Relaxed point defects in Sc7Ir8K15O30 (C2/m)

Each is one defect in a periodic cell, named by the atoms that it adds and removes. Nearby atoms may have rearranged, and its site needn't be the most stable one. Unless it was free, the lattice is the bulk crystal's, which may come from another functional.

O in place of one Sc atom (Ir24K45O91Sc20, charge -1), loosely relaxed in r2SCAN:
180
Lattice="0 -9.7464 0 11.6822 -4.8732 0.0257 -4.1775 0 20.9236" pbc="T T T"
O 6.78 -11.368 0.402
O 6.784 -8.121 0.406
O 6.788 -4.87 0.409
K 3.09 -8.12 0.7
K 3.089 -4.872 0.696
K 3.087 -1.623 0.698
O 10.675 -12.988 1.065
O 10.675 -9.744 1.06
O 10.675 -6.497 1.064
Ir 5.949 -9.744 1.411
Ir 5.955 -6.496 1.415
Ir 5.951 -3.246 1.414
O 1.221 -9.743 1.805
O 1.222 -6.493 1.8
O 1.219 -3.248 1.798
K 8.807 -11.366 2.111
K 8.809 -8.121 2.112
K 8.811 -4.868 2.112
O 5.112 -11.368 2.423
O 5.117 -8.119 2.429
O 5.122 -4.872 2.431
Sc 0.211 -8.118 2.768
Sc 0.209 -4.872 2.765
Sc 0.21 -1.622 2.768
O 7.001 -9.742 3.218
O 7.009 -6.492 3.223
O 7.004 -3.246 3.221
K 3.305 -9.743 3.49
K 3.31 -6.495 3.497
K 3.304 -3.252 3.487
O 10.887 -11.368 3.834
O 10.885 -8.124 3.832
O 10.884 -4.869 3.831
Ir 6.164 -11.368 4.222
Ir 6.172 -8.115 4.226
Ir 6.172 -4.869 4.232
O 1.431 -8.118 4.564
O 1.431 -4.872 4.564
O 1.424 -1.626 4.559
K 9.019 -12.987 4.925
K 9.02 -9.745 4.924
K 9.024 -6.492 4.921
O 5.33 -9.738 5.23
O 5.341 -6.493 5.249
O 5.327 -3.248 5.232
Sc 0.424 -9.745 5.541
Sc 0.426 -6.493 5.545
Sc 0.421 -3.254 5.543
O 7.203 -11.363 6.037
O 7.225 -8.108 6.04
O 7.214 -4.866 6.054
K 3.507 -11.378 6.248
K 3.53 -8.114 6.28
K 3.521 -4.87 6.293
O -0.58 -8.121 6.579
O -0.583 -4.876 6.576
O -0.582 -1.626 6.576
Ir 6.371 -9.729 7.036
Ir 6.359 -3.244 7.048
Ir 6.378 -6.487 7.066
O 1.66 -9.747 7.291
O 1.661 -6.498 7.319
O 1.655 -3.255 7.315
K 9.219 -4.871 7.739
K 9.23 -11.376 7.758
K 9.235 -8.114 7.751
O 5.468 -11.335 7.998
O 5.555 -8.124 8.074
O 5.52 -4.87 8.066
Sc 0.662 -8.115 8.297
Sc 0.633 -4.875 8.323
Sc 0.654 -1.64 8.297
O 7.459 -9.738 8.819
O 7.407 -12.998 8.864
O 7.398 -6.492 8.898
K 3.615 -9.751 9.047
K 3.701 -6.494 9.118
K 3.694 -3.251 9.103
O -0.282 -9.759 9.26
O -0.331 -6.503 9.295
O -0.34 -3.252 9.291
Ir 6.525 -11.356 9.787
Ir 6.599 -8.132 9.914
Ir 6.582 -4.857 9.914
O 1.853 -8.128 10.089
O 1.837 -4.877 10.084
O 1.847 -1.637 10.089
K -1.967 -8.246 10.451
K -2.031 -1.545 10.462
O 5.677 -9.71 10.571
K 9.512 -9.737 10.587
O 5.662 -12.957 10.819
O 5.655 -6.503 10.845
Ir 0.917 -9.758 11.042
Ir 0.91 -6.505 11.043
Ir 0.897 -3.254 11.042
O 7.904 -11.637 11.178
O 7.832 -7.871 11.38
O 7.789 -4.823 11.625
K 3.912 -11.312 11.907
K 3.904 -8.173 11.905
K 3.824 -4.847 11.883
O 0.079 -8.135 12.061
O 0.064 -4.881 12.053
O 0.052 -1.635 12.055
O 7.79 -10.83 12.429
Sc 6.862 -12.812 12.743
Sc 6.817 -6.47 12.712
O 1.96 -9.758 12.845
O 1.973 -6.503 12.842
O 1.952 -3.247 12.84
K -1.763 -9.765 13.217
K -1.936 -3.397 13.182
K -1.66 -6.522 13.296
O 5.862 -4.831 13.653
O 5.774 -7.871 13.755
O 5.679 -11.618 13.876
Ir 1.136 -8.13 13.865
Ir 1.117 -4.876 13.863
Ir 1.108 -1.631 13.859
O 8.113 -13.004 14.417
O 8.108 -6.484 14.371
K 4.066 -9.732 14.603
O 8.172 -9.712 14.713
K 3.947 -6.436 14.706
K 3.917 -3.338 14.726
O 0.288 -9.745 14.882
O 0.316 -6.508 14.9
O 0.269 -3.256 14.87
Sc 7.067 -11.286 15.344
Sc 7.057 -8.145 15.332
Sc 7.055 -4.841 15.41
O 2.143 -11.373 15.678
O 2.166 -8.13 15.688
O 2.124 -4.876 15.706
K -1.532 -8.113 16.034
K -1.537 -1.647 15.998
K -1.486 -4.872 16.11
O 6.078 -13.043 16.486
O 6.035 -9.727 16.454
O 6.078 -6.451 16.46
Ir 1.329 -9.75 16.694
Ir 1.333 -6.505 16.71
Ir 1.311 -3.248 16.699
O -3.364 -9.742 17.164
O -3.391 -6.502 17.209
O -3.386 -3.218 17.218
K 4.204 -11.375 17.399
K 4.202 -8.111 17.426
K 4.2 -4.874 17.475
O 0.492 -11.367 17.718
O 0.505 -8.128 17.724
O 0.509 -4.88 17.74
Sc 7.295 -9.731 18.146
Sc 7.292 -6.493 18.148
Sc 7.288 -12.982 18.154
O 2.382 -9.748 18.505
O 2.386 -6.501 18.518
O 2.376 -3.244 18.502
K -1.307 -9.748 18.82
K -1.307 -6.505 18.836
K -1.306 -3.239 18.834
O 6.28 -11.364 19.219
O 6.279 -8.115 19.219
O 6.287 -4.868 19.233
Ir 1.549 -11.369 19.515
Ir 1.554 -8.124 19.52
Ir 1.56 -4.873 19.523
O -3.169 -4.867 19.95
O -3.163 -8.119 19.963
O -3.166 -1.617 19.961
K 4.416 -12.985 20.231
K 4.415 -9.745 20.224
K 4.421 -6.498 20.241
O 0.72 -9.747 20.537
O 0.727 -6.496 20.541
O 0.724 -3.249 20.539
Sc 7.505 -14.615 20.934
Sc 7.501 -11.367 20.933
Sc 7.502 -8.115 20.933

O in place of one Sc atom (Ir24K45O91Sc20, charge -3), loosely relaxed in r2SCAN:
180
Lattice="0 -9.7464 0 11.6822 -4.8732 0.0257 -4.1775 0 20.9236" pbc="T T T"
O 6.772 -11.38 0.398
O 6.78 -8.117 0.398
O 6.781 -4.875 0.394
K 3.082 -8.106 0.718
K 3.077 -4.875 0.697
K 3.074 -1.636 0.702
O 10.663 -12.987 1.073
O 10.675 -9.735 1.092
O 10.671 -6.479 1.068
Ir 5.96 -9.747 1.418
Ir 5.953 -6.496 1.412
Ir 5.948 -3.254 1.413
O 1.227 -9.738 1.8
O 1.231 -6.485 1.823
O 1.233 -3.239 1.821
K 8.814 -11.37 2.117
K 8.816 -8.105 2.107
K 8.813 -4.871 2.099
O 5.119 -11.37 2.427
O 5.123 -8.122 2.428
O 5.117 -4.875 2.429
Sc 0.212 -8.111 2.76
Sc 0.217 -4.863 2.763
Sc 0.215 -1.615 2.757
O 7.017 -9.743 3.222
O 7.014 -6.492 3.216
O 7.014 -3.247 3.216
K 3.312 -9.743 3.498
K 3.315 -6.493 3.508
K 3.316 -3.248 3.508
O 10.892 -11.367 3.84
O 10.893 -8.11 3.837
O 10.893 -4.863 3.833
Ir 6.177 -11.37 4.229
Ir 6.178 -8.116 4.23
Ir 6.179 -4.87 4.23
O 1.446 -8.116 4.56
O 1.449 -4.865 4.572
O 1.447 -1.616 4.563
K 9.03 -12.993 4.926
K 9.031 -9.738 4.924
K 9.031 -6.488 4.926
O 5.341 -9.743 5.232
O 5.344 -6.492 5.241
O 5.344 -3.247 5.242
Sc 0.44 -9.738 5.545
Sc 0.441 -6.491 5.545
Sc 0.441 -3.24 5.544
O 7.23 -11.367 6.031
O 7.229 -8.114 6.032
O 7.234 -4.867 6.035
K 3.55 -11.363 6.301
K 3.55 -8.12 6.298
K 3.556 -4.868 6.313
O -0.565 -8.117 6.567
O -0.57 -4.866 6.562
O -0.565 -1.615 6.566
Ir 6.401 -12.989 7.067
Ir 6.394 -9.74 7.057
Ir 6.399 -6.491 7.066
O 1.674 -9.741 7.311
O 1.676 -6.492 7.31
O 1.675 -3.241 7.31
K 9.231 -11.366 7.732
K 9.23 -8.11 7.734
K 9.23 -4.866 7.749
O 5.551 -11.366 8.059
O 5.545 -8.114 8.051
O 5.562 -4.867 8.078
Sc 0.661 -8.117 8.314
Sc 0.656 -4.866 8.299
Sc 0.658 -1.617 8.313
O 7.463 -9.736 8.842
O 7.473 -12.978 8.857
O 7.47 -6.497 8.856
K 3.752 -9.742 9.114
K 3.758 -6.498 9.111
K 3.758 -3.238 9.112
O -0.327 -9.741 9.278
O -0.324 -6.493 9.272
O -0.327 -3.24 9.272
Ir 6.622 -11.357 9.892
Ir 6.614 -8.117 9.888
Ir 6.638 -4.863 9.907
O 1.844 -4.869 10.037
O 1.866 -8.123 10.06
O 1.862 -1.618 10.06
K 9.576 -12.976 10.517
K 9.565 -9.739 10.469
K 9.568 -6.497 10.53
O 5.726 -12.972 10.837
O 5.687 -9.738 10.847
O 5.726 -6.499 10.839
Ir 0.918 -9.744 11.029
Ir 0.925 -6.498 11.021
Ir 0.92 -3.243 11.02
O 7.808 -11.338 11.616
O 7.792 -8.137 11.601
O 7.868 -4.849 11.628
K 3.788 -4.868 11.77
K 3.837 -11.385 11.864
K 3.843 -8.095 11.868
O 0.075 -8.119 12.039
O 0.093 -4.877 12.017
O 0.075 -1.617 12.039
Sc 6.859 -13.03 12.749
Sc 6.867 -9.737 12.683
Sc 6.877 -6.424 12.739
O 1.98 -9.741 12.834
O 1.978 -6.496 12.837
O 1.976 -3.246 12.834
K -1.679 -3.331 13.128
K -1.713 -6.441 13.167
K -1.803 -9.727 13.273
O 5.712 -4.849 13.354
O 5.804 -11.342 13.637
O 5.815 -8.104 13.658
Ir 1.134 -4.871 13.849
Ir 1.132 -11.369 13.852
Ir 1.13 -8.117 13.853
O 8.269 -6.762 14.136
O 8.176 -12.742 14.253
O 8.067 -9.709 14.366
K 4.001 -9.732 14.688
K 4.079 -6.424 14.703
K 4.082 -3.29 14.693
O 0.298 -9.744 14.87
O 0.289 -6.496 14.872
O 0.291 -3.241 14.871
Sc 7.071 -11.42 15.407
Sc 7.108 -8.042 15.361
O 2.158 -11.373 15.682
O 2.153 -8.121 15.681
O 2.152 -4.871 15.679
K -1.623 -8.161 15.993
O 6.619 -6.061 16.015
K -1.547 -4.848 15.975
K -1.651 -1.528 15.979
O 6.096 -9.732 16.422
O 6 -12.74 16.561
Ir 1.305 -9.754 16.689
Ir 1.319 -6.498 16.686
Ir 1.317 -3.247 16.685
O 5.665 -6.885 16.795
O -3.349 -6.45 17.159
O -3.386 -3.215 17.16
K 4.265 -4.809 17.376
K 4.175 -11.32 17.479
O -3.205 -9.658 17.476
K 4.037 -8.319 17.549
O 0.469 -11.378 17.705
O 0.482 -8.122 17.709
O 0.484 -4.874 17.709
Sc 7.299 -12.985 18.082
Sc 7.255 -9.709 18.134
Sc 7.329 -6.375 18.063
O 2.307 -9.778 18.539
O 2.364 -6.501 18.502
O 2.358 -3.249 18.507
K -1.329 -6.509 18.805
K -1.331 -3.236 18.793
K -1.248 -9.735 18.926
O 6.271 -4.849 19.203
O 6.285 -11.32 19.252
O 6.279 -8.171 19.273
Ir 1.512 -11.387 19.525
Ir 1.525 -8.124 19.523
Ir 1.539 -4.878 19.509
O -3.165 -8.08 20.024
O -3.148 -4.854 19.961
O -3.179 -1.618 19.963
K 4.425 -12.988 20.208
K 4.439 -6.497 20.165
K 4.421 -9.755 20.279
O 0.714 -6.495 20.541
O 0.703 -3.268 20.546
O 0.718 -9.749 20.572
Sc 7.51 -14.597 20.906
Sc 7.505 -11.353 20.917
Sc 7.497 -8.106 20.906

O in place of one Sc atom (Ir24K45O91Sc20, charge -2, atomic moments summing to 0.9 μB), loosely relaxed in r2SCAN:
180
Lattice="0 -9.7464 0 11.6822 -4.8732 0.0257 -4.1775 0 20.9236" pbc="T T T"
O 6.781 -11.368 0.398
O 6.786 -8.121 0.402
O 6.79 -4.87 0.405
K 3.088 -8.12 0.702
K 3.087 -4.872 0.698
K 3.086 -1.622 0.699
O 10.673 -12.988 1.062
O 10.674 -9.744 1.057
O 10.674 -6.497 1.062
Ir 5.948 -9.744 1.41
Ir 5.955 -6.495 1.413
Ir 5.951 -3.247 1.412
O 1.221 -9.743 1.801
O 1.221 -6.493 1.796
O 1.219 -3.248 1.794
K 8.806 -11.366 2.113
K 8.808 -8.121 2.114
K 8.81 -4.867 2.113
O 5.108 -11.368 2.416
O 5.113 -8.118 2.421
O 5.116 -4.872 2.423
Sc 0.209 -8.118 2.771
Sc 0.208 -4.872 2.769
Sc 0.209 -1.621 2.771
O 7.004 -9.742 3.212
O 7.011 -6.492 3.216
O 7.006 -3.245 3.214
K 3.304 -9.742 3.495
K 3.309 -6.495 3.503
K 3.304 -3.251 3.494
O 10.886 -11.367 3.827
O 10.885 -8.123 3.826
O 10.883 -4.869 3.825
Ir 6.163 -11.368 4.219
Ir 6.17 -8.115 4.224
Ir 6.171 -4.869 4.228
O 1.429 -8.118 4.555
O 1.431 -4.872 4.556
O 1.424 -1.626 4.551
K 9.016 -12.987 4.929
K 9.014 -9.743 4.932
K 9.019 -6.493 4.928
O 5.324 -9.74 5.22
O 5.338 -6.491 5.24
O 5.325 -3.247 5.224
Sc 0.425 -9.745 5.549
Sc 0.426 -6.493 5.552
Sc 0.422 -3.254 5.551
O 7.207 -11.367 6.025
O 7.222 -8.107 6.033
O 7.214 -4.866 6.042
K 3.513 -11.376 6.257
K 3.538 -8.114 6.286
K 3.532 -4.87 6.306
O -0.578 -8.119 6.57
O -0.581 -4.875 6.567
O -0.58 -1.627 6.567
Ir 6.368 -9.732 7.033
Ir 6.379 -6.487 7.068
Ir 6.362 -3.244 7.051
O 1.66 -9.747 7.284
O 1.661 -6.498 7.311
O 1.657 -3.255 7.309
K 9.21 -4.869 7.737
K 9.216 -11.37 7.763
K 9.221 -8.113 7.755
O 5.47 -11.341 7.996
O 5.532 -8.126 8.065
O 5.527 -4.87 8.069
Sc 0.663 -8.114 8.304
Sc 0.632 -4.875 8.331
Sc 0.655 -1.642 8.306
O 7.447 -9.731 8.816
O 7.421 -12.995 8.851
O 7.428 -6.48 8.885
K 3.64 -9.753 9.052
K 3.72 -6.495 9.123
K 3.719 -3.249 9.115
O -0.285 -9.758 9.25
O -0.336 -6.503 9.285
O -0.344 -3.253 9.281
Ir 6.534 -11.35 9.799
Ir 6.599 -8.119 9.907
Ir 6.595 -4.849 9.919
O 1.855 -8.128 10.081
O 1.841 -4.879 10.076
O 1.849 -1.637 10.081
K -1.982 -8.248 10.443
K -2.048 -1.547 10.458
O 5.664 -9.699 10.61
K 9.483 -9.731 10.591
O 5.668 -12.952 10.84
O 5.66 -6.493 10.851
Ir 0.916 -9.759 11.037
Ir 0.909 -6.505 11.039
Ir 0.896 -3.255 11.038
O 7.904 -11.639 11.203
O 7.838 -7.871 11.423
O 7.795 -4.818 11.654
K 3.924 -11.303 11.899
K 3.917 -8.17 11.897
K 3.833 -4.845 11.875
O 0.076 -8.137 12.059
O 0.059 -4.881 12.053
O 0.048 -1.636 12.054
O 7.799 -10.843 12.465
Sc 6.862 -12.817 12.735
Sc 6.824 -6.489 12.693
O 1.963 -9.758 12.842
O 1.976 -6.503 12.839
O 1.955 -3.247 12.837
K -1.763 -9.772 13.215
K -1.946 -3.405 13.18
K -1.65 -6.532 13.286
O 5.859 -4.832 13.667
O 5.768 -7.869 13.778
O 5.677 -11.619 13.894
Ir 1.137 -8.13 13.862
Ir 1.117 -4.877 13.859
Ir 1.108 -1.632 13.856
O 8.113 -13.01 14.436
O 8.106 -6.485 14.387
K 4.066 -9.731 14.593
O 8.172 -9.708 14.734
K 3.943 -6.431 14.696
K 3.911 -3.338 14.714
O 0.286 -9.745 14.885
O 0.314 -6.508 14.903
O 0.267 -3.257 14.872
Sc 7.069 -11.291 15.336
Sc 7.051 -8.141 15.331
Sc 7.051 -4.845 15.398
O 2.145 -11.373 15.681
O 2.168 -8.13 15.69
O 2.124 -4.876 15.708
K -1.533 -8.116 16.03
K -1.539 -1.649 15.991
K -1.482 -4.874 16.104
O 6.075 -13.044 16.496
O 6.033 -9.73 16.465
O 6.073 -6.451 16.474
Ir 1.328 -9.75 16.693
Ir 1.333 -6.506 16.708
Ir 1.31 -3.247 16.697
O -3.363 -9.744 17.175
O -3.386 -6.504 17.222
O -3.382 -3.218 17.231
K 4.205 -11.377 17.391
K 4.203 -8.111 17.419
K 4.199 -4.874 17.468
O 0.487 -11.367 17.717
O 0.501 -8.128 17.724
O 0.506 -4.88 17.74
Sc 7.288 -12.985 18.148
Sc 7.295 -9.733 18.14
Sc 7.292 -6.493 18.145
O 2.384 -9.749 18.504
O 2.388 -6.501 18.518
O 2.378 -3.244 18.502
K -1.308 -9.749 18.818
K -1.308 -6.505 18.835
K -1.307 -3.24 18.832
O 6.279 -11.365 19.221
O 6.277 -8.116 19.222
O 6.285 -4.868 19.236
Ir 1.547 -11.369 19.511
Ir 1.553 -8.124 19.517
Ir 1.559 -4.873 19.52
O -3.161 -8.12 19.966
O -3.168 -4.868 19.954
O -3.164 -1.617 19.965
K 4.416 -12.985 20.228
K 4.416 -9.746 20.22
K 4.422 -6.498 20.238
O 0.717 -9.746 20.534
O 0.725 -6.497 20.538
O 0.721 -3.249 20.535
Sc 7.504 -14.615 20.933
Sc 7.5 -11.368 20.931
Sc 7.501 -8.116 20.931

O in place of one Ir atom (Ir23K45O91Sc21, charge +1), loosely relaxed in r2SCAN:
180
Lattice="0 -9.7464 0 11.6822 -4.8732 0.0257 -4.1775 0 20.9236" pbc="T T T"
Sc 0.016 -6.498 -0.001
Sc 0.014 -3.24 0.001
O 6.803 -7.843 0.234
O 6.754 -11.487 0.348
O 6.766 -4.869 0.39
K 3.164 -8.161 0.735
K 3.069 -4.865 0.72
K 3.184 -1.561 0.733
O 10.698 -13.003 1.03
O 6.933 -10.206 1.046
O 10.698 -9.753 1.025
O 10.687 -6.501 1.028
Ir 5.955 -6.509 1.418
Ir 5.918 -3.251 1.454
O 1.222 -9.749 1.776
O 1.218 -6.498 1.777
O 1.215 -3.247 1.776
K 8.661 -8.278 2.05
K 8.826 -4.899 2.11
K 8.835 -11.404 2.174
O 5.134 -4.893 2.465
O 5.052 -11.584 2.615
O 5.066 -7.904 2.564
Sc 0.227 -8.128 2.774
Sc 0.185 -4.872 2.77
Sc 0.204 -1.631 2.769
O 7.038 -6.513 3.217
O 7.02 -3.248 3.233
K 3.372 -9.738 3.444
K 3.219 -3.32 3.548
O 7.058 -9.759 3.55
K 3.227 -6.439 3.552
O 10.904 -11.376 3.83
O 10.881 -8.126 3.812
O 10.895 -4.871 3.816
Ir 6.166 -11.355 4.234
Ir 6.17 -8.137 4.23
Ir 6.191 -4.882 4.244
O 1.434 -8.127 4.557
O 1.394 -4.872 4.575
O 1.424 -1.627 4.554
K 9.036 -13 4.94
K 9.035 -6.515 4.916
K 9.118 -9.742 5.014
O 5.352 -6.495 5.225
O 5.358 -3.262 5.227
O 5.297 -9.744 5.263
Sc 0.439 -9.749 5.539
Sc 0.431 -6.503 5.559
Sc 0.423 -3.246 5.554
O 7.193 -11.353 6.049
O 7.196 -8.145 6.049
O 7.226 -4.877 6.055
K 3.518 -11.379 6.288
K 3.52 -8.117 6.294
K 3.539 -4.875 6.317
O -0.575 -8.122 6.574
O -0.564 -4.875 6.599
O -0.579 -1.626 6.572
Ir 6.369 -9.749 7.081
Ir 6.383 -6.5 7.071
Ir 6.384 -3.25 7.074
O 1.66 -9.749 7.315
O 1.667 -6.5 7.321
O 1.663 -3.247 7.316
K 9.235 -4.876 7.737
K 9.228 -11.376 7.75
K 9.226 -8.115 7.75
O 5.539 -11.374 8.088
O 5.542 -8.123 8.089
O 5.547 -4.874 8.081
Sc 0.648 -8.124 8.302
Sc 0.651 -4.873 8.309
Sc 0.646 -1.624 8.3
O 7.443 -12.993 8.873
O 7.436 -9.746 8.873
O 7.441 -6.498 8.873
K 3.703 -9.746 9.105
K 3.711 -6.498 9.108
K 3.71 -3.248 9.106
O -0.331 -9.747 9.292
O -0.33 -6.499 9.294
O -0.331 -3.247 9.295
Ir 6.602 -11.369 9.902
Ir 6.602 -8.122 9.903
Ir 6.603 -4.872 9.897
O 1.824 -8.12 10.084
O 1.829 -4.871 10.089
O 1.823 -1.624 10.083
K 9.592 -12.997 10.487
K 9.59 -6.493 10.488
K -2.089 -4.872 10.462
O 5.677 -12.994 10.856
O 5.671 -9.746 10.861
O 5.676 -6.496 10.856
Ir 0.892 -9.745 11.038
Ir 0.893 -6.496 11.041
Ir 0.892 -3.247 11.04
O 7.825 -11.367 11.647
O 7.824 -8.12 11.648
O 7.82 -4.87 11.646
K 3.778 -11.368 11.845
K 3.779 -8.121 11.845
K 3.782 -4.871 11.844
O 0.049 -8.12 12.064
O 0.053 -4.871 12.066
O 0.049 -1.622 12.063
Sc 6.849 -12.99 12.646
Sc 6.848 -9.744 12.643
Sc 6.848 -6.495 12.644
O 1.945 -9.743 12.852
O 1.949 -6.494 12.854
O 1.946 -3.247 12.854
K -1.728 -9.743 13.208
K -1.727 -6.493 13.209
K -1.727 -3.247 13.21
O 5.836 -11.367 13.628
O 5.836 -8.119 13.628
O 5.834 -4.869 13.624
Ir 1.113 -8.118 13.869
Ir 1.113 -4.871 13.872
Ir 1.113 -1.622 13.869
O 8.069 -12.99 14.372
O 8.069 -9.742 14.374
O 8.068 -6.494 14.371
K 3.96 -9.741 14.641
K 3.958 -6.491 14.638
K 3.957 -3.245 14.641
O 0.291 -9.742 14.901
O 0.29 -6.495 14.904
O 0.293 -3.246 14.905
Sc 7.066 -11.363 15.395
Sc 7.066 -8.119 15.393
Sc 7.061 -4.868 15.391
O 2.16 -11.364 15.695
O 2.162 -8.112 15.694
O 2.156 -4.87 15.702
K -1.522 -8.113 16.003
K -1.522 -4.867 16.013
K -1.522 -1.624 15.998
O 6.064 -12.985 16.393
O 6.068 -9.74 16.398
O 6.064 -6.495 16.394
Ir 1.337 -9.737 16.702
Ir 1.33 -6.492 16.711
Ir 1.334 -3.241 16.714
O -3.406 -9.74 17.098
O -3.389 -6.49 17.119
O -3.387 -3.241 17.118
K 4.193 -11.368 17.439
K 4.196 -8.106 17.436
K 4.189 -4.864 17.432
O 0.504 -11.349 17.718
O 0.515 -8.134 17.737
O 0.493 -4.866 17.725
Sc 7.29 -12.984 18.16
Sc 7.299 -9.739 18.166
Sc 7.296 -6.495 18.156
O 2.396 -9.732 18.516
O 2.361 -6.484 18.547
O 2.38 -3.251 18.546
K -1.39 -9.748 18.739
K -1.317 -6.5 18.821
K -1.312 -3.237 18.823
O 6.301 -11.369 19.166
O 6.307 -8.104 19.162
O 6.316 -4.857 19.16
Ir 1.52 -11.347 19.519
Ir 1.531 -4.863 19.532
Ir 1.545 -8.119 19.552
O -3.161 -8.119 19.909
O -3.169 -4.87 19.906
O -3.162 -1.621 19.91
K 4.464 -12.999 20.235
K 4.45 -9.704 20.186
K 4.508 -6.416 20.204
O 0.632 -9.702 20.286
O 0.69 -3.241 20.55
O 0.677 -6.485 20.551
Sc -4.142 -9.743 20.921

O in place of one Ir atom (Ir23K45O91Sc21, charge -1, atomic moments summing to 1.9 μB), loosely relaxed in r2SCAN:
180
Lattice="0 -9.7464 0 11.6822 -4.8732 0.0257 -4.1775 0 20.9236" pbc="T T T"
Sc 11.668 -4.874 0.039
O 6.789 -11.353 0.409
O 6.789 -8.141 0.408
O 6.794 -4.874 0.416
K 3.052 -4.875 0.633
K 3.1 -8.115 0.708
K 3.101 -1.634 0.708
O 10.694 -12.995 1.028
O 10.736 -9.747 1
O 10.695 -6.5 1.027
Ir 5.942 -9.747 1.418
Ir 5.95 -6.505 1.438
Ir 5.951 -3.244 1.437
O 1.223 -9.748 1.758
O 1.235 -6.508 1.752
O 1.236 -3.24 1.752
K 8.888 -11.306 2.059
K 8.888 -8.189 2.059
O 5.033 -4.874 2.237
O 5.088 -11.356 2.431
O 5.086 -8.138 2.431
K 8.622 -4.874 2.358
Sc 0.227 -8.125 2.775
Sc 0.274 -4.874 2.769
Sc 0.228 -1.624 2.775
O 7.048 -12.705 3.082
O 7.048 -6.788 3.082
O 7.004 -9.747 3.196
K 3.311 -9.747 3.53
K 3.435 -6.444 3.529
K 3.435 -3.303 3.529
O -0.748 -6.48 3.768
O 10.919 -4.875 3.811
O -0.747 -3.27 3.767
Ir 6.16 -11.375 4.244
Ir 6.159 -8.119 4.243
O 1.455 -4.874 4.548
O 1.432 -8.126 4.551
O 1.433 -1.625 4.551
O 7.263 -4.883 4.763
K 9.026 -12.897 4.912
K 9.014 -9.749 4.908
K 9.032 -6.605 4.911
O 5.321 -9.747 5.305
O 5.255 -6.726 5.366
O 5.255 -3.023 5.365
Sc 0.406 -9.749 5.539
Sc 0.459 -6.495 5.534
Sc 0.459 -3.257 5.534
O 7.214 -11.357 6.059
O 7.213 -8.138 6.058
K 3.669 -4.874 6.223
O 7.235 -4.874 6.224
K 3.47 -11.309 6.36
K 3.47 -8.186 6.36
O -0.573 -4.875 6.549
O -0.572 -8.114 6.562
O -0.572 -1.636 6.562
Ir 6.352 -12.974 7.083
Ir 6.381 -9.747 7.097
Ir 6.353 -6.52 7.083
O 1.613 -9.748 7.338
O 1.656 -6.493 7.315
O 1.657 -3.256 7.314
K 9.212 -11.376 7.733
K 9.211 -8.119 7.733
K 9.258 -4.874 7.75
O 5.536 -11.352 8.12
O 5.536 -8.143 8.12
O 5.53 -4.874 8.115
Sc 0.63 -8.118 8.297
Sc 0.65 -4.873 8.278
Sc 0.63 -1.632 8.296
O 7.454 -13.008 8.909
O 7.459 -9.747 8.907
O 7.454 -6.487 8.908
K 3.706 -9.747 9.126
K 3.709 -6.495 9.086
K 3.71 -3.254 9.086
O -0.343 -9.748 9.298
O -0.343 -6.494 9.283
O -0.344 -3.254 9.283
Ir 6.607 -11.373 9.919
Ir 6.607 -8.121 9.919
Ir 6.598 -4.874 9.921
O 1.817 -8.12 10.074
O 1.813 -4.874 10.072
O 1.817 -1.629 10.074
K 9.586 -12.995 10.491
K 9.59 -9.747 10.486
K 9.584 -6.501 10.491
O 5.654 -12.99 10.881
O 5.664 -9.748 10.882
O 5.653 -6.504 10.881
Ir 0.887 -9.748 11.035
Ir 0.882 -6.497 11.032
Ir 0.882 -3.251 11.031
O 7.836 -11.374 11.676
O 7.835 -8.121 11.677
O 7.832 -4.874 11.674
K 3.772 -11.373 11.84
K 3.773 -8.122 11.84
K 3.771 -4.873 11.831
O 0.044 -8.124 12.059
O 0.041 -4.874 12.059
O 0.043 -1.625 12.059
Sc 6.846 -12.996 12.642
Sc 6.849 -9.748 12.644
Sc 6.844 -6.499 12.641
O 1.949 -9.747 12.848
O 1.946 -6.498 12.844
O 1.945 -3.25 12.845
K -1.728 -9.748 13.212
K -1.727 -6.499 13.214
K -1.727 -3.249 13.215
O 5.833 -11.371 13.637
O 5.832 -8.124 13.637
O 5.831 -4.874 13.636
Ir 1.111 -8.123 13.863
Ir 1.11 -4.874 13.863
Ir 1.11 -1.625 13.863
O 8.071 -12.997 14.385
O 8.073 -9.747 14.385
O 8.07 -6.498 14.384
K 3.954 -9.747 14.642
K 3.953 -6.497 14.64
K 3.954 -3.252 14.641
O 0.284 -9.747 14.892
O 0.284 -6.498 14.893
O 0.284 -3.25 14.893
Sc 7.065 -11.372 15.398
Sc 7.064 -8.123 15.398
Sc 7.063 -4.875 15.398
O 2.159 -11.371 15.685
O 2.159 -8.124 15.685
O 2.161 -4.874 15.684
K -1.518 -8.125 16.017
K -1.515 -4.874 16.02
K -1.519 -1.624 16.017
O 6.064 -12.997 16.394
O 6.061 -9.748 16.393
O 6.063 -6.498 16.394
Ir 1.331 -9.748 16.703
Ir 1.335 -6.499 16.702
Ir 1.335 -3.25 16.703
O -3.394 -9.748 17.124
O -3.395 -6.499 17.123
O -3.395 -3.249 17.122
K 4.185 -11.375 17.443
K 4.186 -8.119 17.444
K 4.186 -4.875 17.451
O 0.501 -11.373 17.718
O 0.502 -8.122 17.718
O 0.509 -4.875 17.722
Sc 7.285 -12.999 18.172
Sc 7.286 -9.747 18.166
Sc 7.285 -6.496 18.172
O 2.382 -9.747 18.511
O 2.394 -6.504 18.51
O 2.395 -3.244 18.51
K -1.3 -9.747 18.827
K -1.293 -6.504 18.813
K -1.294 -3.245 18.812
O 6.285 -11.377 19.168
O 6.285 -8.118 19.169
O 6.285 -4.874 19.17
Ir 1.552 -11.374 19.529
Ir 1.552 -8.121 19.529
Ir 1.564 -4.874 19.526
O -3.173 -8.126 19.896
O -3.179 -4.874 19.873
O -3.172 -1.622 19.895
K 4.408 -9.748 20.223
K 4.408 -13.01 20.289
K 4.409 -6.484 20.289
O 0.711 -9.748 20.532
O 0.718 -6.482 20.531
O 0.718 -3.267 20.531
Sc -4.16 -6.506 20.914
Sc -4.159 -3.242 20.914
